Relaxed structures from a DFT study of these cases:
- bis(cyclopentadienyl)ruthenium adsorbed on a full inhibitor layer of trimethoxy(propyl)silane (bound by Si(nPr)(OMe)3 → SiC5H13O2* + CH3O*; 1.7 per nm²) on bare TiN(100)
- the reaction RuCp2 → C10H9Ru* + H* (by C-H scission, with the H going to the surface's N; RuCp2 = bis(cyclopentadienyl)ruthenium) at a full inhibitor layer of trimethoxy(propyl)silane (bound by Si(nPr)(OMe)3 → SiC5H13O2* + CH3O*; 1.7 per nm²) on bare TiN(100)
- the reaction RuCp2 → C10H9Ru* + H* (by C-H scission, on the surface's metal atoms; RuCp2 = bis(cyclopentadienyl)ruthenium) at a full inhibitor layer of trimethoxy(propyl)silane (bound by Si(nPr)(OMe)3 → SiC5H13O2* + CH3O*; 1.7 per nm²) on bare TiN(100)
- bis(cyclopentadienyl)ruthenium adsorbed on a full inhibitor layer of trimethoxy(propyl)silane (bound by Si(nPr)(OMe)3 → SiC5H13O2* + CH3O*; 1.7 per nm²), less one molecule per cell, on bare TiN(100)
- the reaction RuCp2 → C10H9Ru* + H* (by C-H scission, on the surface's metal atoms; RuCp2 = bis(cyclopentadienyl)ruthenium) at a full inhibitor layer of trimethoxy(propyl)silane (bound by Si(nPr)(OMe)3 → SiC5H13O2* + CH3O*; 1.7 per nm²), less one molecule per cell, on bare TiN(100)
- the reaction RuCp2 → C10H9Ru* + H* (by C-H scission, with the H going to the surface's N; RuCp2 = bis(cyclopentadienyl)ruthenium) at a full inhibitor layer of trimethoxy(propyl)silane (bound by Si(nPr)(OMe)3 → SiC5H13O2* + CH3O*; 1.7 per nm²), less one molecule per cell, on bare TiN(100)
- the reaction [CH3O]* + RuCp2 → C5H5* + [CH3O]Ru(C5H5)* (RuCp2 = bis(cyclopentadienyl)ruthenium) at a full inhibitor layer of trimethoxy(propyl)silane (bound by Si(nPr)(OMe)3 → SiC5H13O2* + CH3O*; 1.7 per nm²), less one molecule per cell, on bare TiN(100)

They can include metastable forms and reference structures, such as a clean host or a free molecule. Learned potentials proposed many of the starting structures, and made any amorphous part.

A slab (C16H34N80O5Si2Ti80), relaxed in r2SCAN+rVV10 with the first 80 atoms held:
217
Lattice="13.3585 0 0 0 13.3585 0 0 0 27.5" pbc="T T F"
N 0 0 6
N 6.679 0 6
Ti 4.676 0.668 6
Ti 11.355 0.668 6
N 2.672 1.336 6
N 9.351 1.336 6
Ti 0.668 2.004 6
Ti 7.347 2.004 6
N 5.343 2.672 6
N 12.023 2.672 6
Ti 3.34 3.34 6
Ti 10.019 3.34 6
N 1.336 4.008 6
N 8.015 4.008 6
Ti 6.011 4.676 6
Ti 12.691 4.676 6
N 4.008 5.343 6
N 10.687 5.343 6
Ti 2.004 6.011 6
Ti 8.683 6.011 6
N 0 6.679 6
N 6.679 6.679 6
Ti 4.676 7.347 6
Ti 11.355 7.347 6
N 2.672 8.015 6
N 9.351 8.015 6
Ti 0.668 8.683 6
Ti 7.347 8.683 6
N 5.343 9.351 6
N 12.023 9.351 6
Ti 3.34 10.019 6
Ti 10.019 10.019 6
N 1.336 10.687 6
N 8.015 10.687 6
Ti 6.011 11.355 6
Ti 12.691 11.355 6
N 4.008 12.023 6
N 10.687 12.023 6
Ti 2.004 12.691 6
Ti 8.683 12.691 6
Ti 0 0 8.112
Ti 6.679 0 8.112
N 4.676 0.668 8.112
N 11.355 0.668 8.112
Ti 2.672 1.336 8.112
Ti 9.351 1.336 8.112
N 0.668 2.004 8.112
N 7.347 2.004 8.112
Ti 5.343 2.672 8.112
Ti 12.023 2.672 8.112
N 3.34 3.34 8.112
N 10.019 3.34 8.112
Ti 1.336 4.008 8.112
Ti 8.015 4.008 8.112
N 6.011 4.676 8.112
N 12.691 4.676 8.112
Ti 4.008 5.343 8.112
Ti 10.687 5.343 8.112
N 2.004 6.011 8.112
N 8.683 6.011 8.112
Ti 0 6.679 8.112
Ti 6.679 6.679 8.112
N 4.676 7.347 8.112
N 11.355 7.347 8.112
Ti 2.672 8.015 8.112
Ti 9.351 8.015 8.112
N 0.668 8.683 8.112
N 7.347 8.683 8.112
Ti 5.343 9.351 8.112
Ti 12.023 9.351 8.112
N 3.34 10.019 8.112
N 10.019 10.019 8.112
Ti 1.336 10.687 8.112
Ti 8.015 10.687 8.112
N 6.011 11.355 8.112
N 12.691 11.355 8.112
Ti 4.008 12.023 8.112
Ti 10.687 12.023 8.112
N 2.004 12.691 8.112
N 8.683 12.691 8.112
N 0.001 -0.001 10.24
N 6.679 0.006 10.238
Ti 4.69 0.679 10.25
Ti 11.37 0.671 10.212
N 2.673 1.342 10.248
N 9.351 1.336 10.237
Ti 0.663 2.004 10.179
Ti 7.336 2 10.194
N 12.027 2.674 10.242
Ti 10.026 3.335 10.232
Ti 3.35 3.355 10.236
N 1.338 4.006 10.244
N 8.006 4.003 10.241
Ti 5.977 4.669 10.224
Ti 12.695 4.683 10.229
N 10.693 5.349 10.244
Ti 2.015 6.004 10.223
Ti 8.688 6.013 10.232
N 0.005 6.674 10.242
N 6.675 6.677 10.233
Ti 4.669 7.319 10.2
Ti 11.364 7.353 10.172
N 2.67 8.017 10.236
N 9.358 8.012 10.241
Ti 0.643 8.673 10.238
Ti 7.349 8.683 10.215
N 5.343 9.347 10.235
N 12.023 9.348 10.244
Ti 3.342 10.019 10.208
Ti 10.04 10.001 10.221
N 1.338 10.687 10.24
N 8.02 10.683 10.234
Ti 12.694 11.346 10.239
Ti 6.012 11.375 10.228
N 4.002 12.028 10.238
N 10.685 12.025 10.237
Ti 1.994 12.702 10.218
Ti 8.665 12.699 10.218
N 5.341 2.672 10.256
N 4.002 5.342 10.269
Ti 9.453 1.32 12.217
N 0.668 2.004 12.211
Ti 8.043 4.096 12.219
Ti 10.665 5.252 12.23
Ti 6.659 6.674 12.219
Ti 2.689 8.04 12.218
Ti 9.255 8.031 12.238
Ti 5.361 9.368 12.222
Ti 1.356 10.696 12.226
Ti 8.037 10.68 12.22
Ti 3.987 12.021 12.223
Ti 10.666 12.018 12.218
Ti 13.345 0.012 12.29
N 11.346 0.658 12.349
Ti 2.628 1.31 12.26
Ti 5.212 2.728 12.3
Ti 12.062 2.675 12.289
Ti 1.342 3.963 12.268
N 6.021 4.682 12.341
N 12.687 4.676 12.337
Ti 0.119 6.62 12.278
N 4.677 7.37 12.332
Ti 12.053 9.489 12.295
Ti 6.658 13.219 12.285
N 4.664 0.663 12.385
N 3.323 3.334 12.373
N 10.025 3.332 12.409
N 2.004 6.017 12.38
N 8.677 6.013 12.405
N 0.679 8.69 12.363
N 7.34 8.68 12.397
N 3.34 10.019 12.388
N 10.012 10.017 12.378
N 6.005 11.336 12.408
N 12.697 11.376 12.42
N 2.009 12.686 12.371
N 8.695 12.69 12.364
Ti 3.983 5.385 12.518
N 7.391 2.019 12.671
N 11.311 7.311 12.74
Si 7.093 1.841 14.326
O 4.081 5.48 14.42
Si 11.713 7.483 14.37
O 6.809 0.2 14.516
O 13.193 6.715 14.503
O 11.951 9.123 14.523
O 5.662 2.647 14.553
H 5.461 6.963 14.846
H 8.754 7.606 14.76
C 0.096 0.878 14.854
C 1.426 1.347 14.949
H 11.515 1.99 14.934
C 12.596 2.014 14.862
H 13.136 13.201 14.943
H 2.3 0.708 15.029
C 1.397 2.76 15.004
C 0.045 3.165 14.964
H 8.883 3.311 15.039
H 13.051 4.186 15.026
H 2.246 3.424 15.093
H 6.039 5.291 15.056
C 5.156 5.946 15.16
H 1.729 6.345 15.19
H 1.239 8.058 15.235
H 4.909 13.056 15.175
H 9.234 1.654 15.436
C 0.904 7.028 15.4
H 6.176 11.826 15.384
C 5.957 12.892 15.442
H 4.014 1.859 15.527
C 8.436 2.41 15.485
H 10.395 5.785 15.475
C 12.169 9.968 15.641
H 13.184 10.369 15.603
H 11.458 10.796 15.601
C 4.777 2.622 15.678
H 4.301 3.598 15.741
C 10.565 6.852 15.686
C 9.221 7.585 15.756
H 9.384 8.632 16.033
H 4.907 6.002 16.231
H 8.027 5.905 16.408
H 0.574 6.906 16.435
H 6.136 13.248 16.459
H 5.328 2.409 16.596
H 12.031 9.419 16.577
C 8.243 6.93 16.722
H 11.061 6.874 16.666
H 7.296 7.472 16.763
C 8.095 2.696 16.952
H 7.331 3.479 17.001
H 9.76 4.033 17.306
H 7.656 1.808 17.42
H 10.092 2.357 17.727
C 9.323 3.132 17.743
H 8.658 6.888 17.732
H 9.076 3.347 18.784

A molecule (C6H8ORu), relaxed in r2SCAN+rVV10:
16
C6H8ORu
C 1.873 -1.045 -2.333
O 0.673 -0.978 -1.613
H 1.678 -1.411 -3.346
H 2.337 -0.056 -2.399
H 2.571 -1.73 -1.842
Ru -0.341 -0.312 -0.219
C 0.025 0.045 1.816
C -1.311 -0.455 1.692
C -2.049 0.442 0.874
C -1.179 1.501 0.476
C 0.109 1.267 1.066
H 0.826 -0.418 2.371
H -1.679 -1.38 2.108
H -3.072 0.312 0.556
H -1.44 2.324 -0.172
H 0.98 1.896 0.965
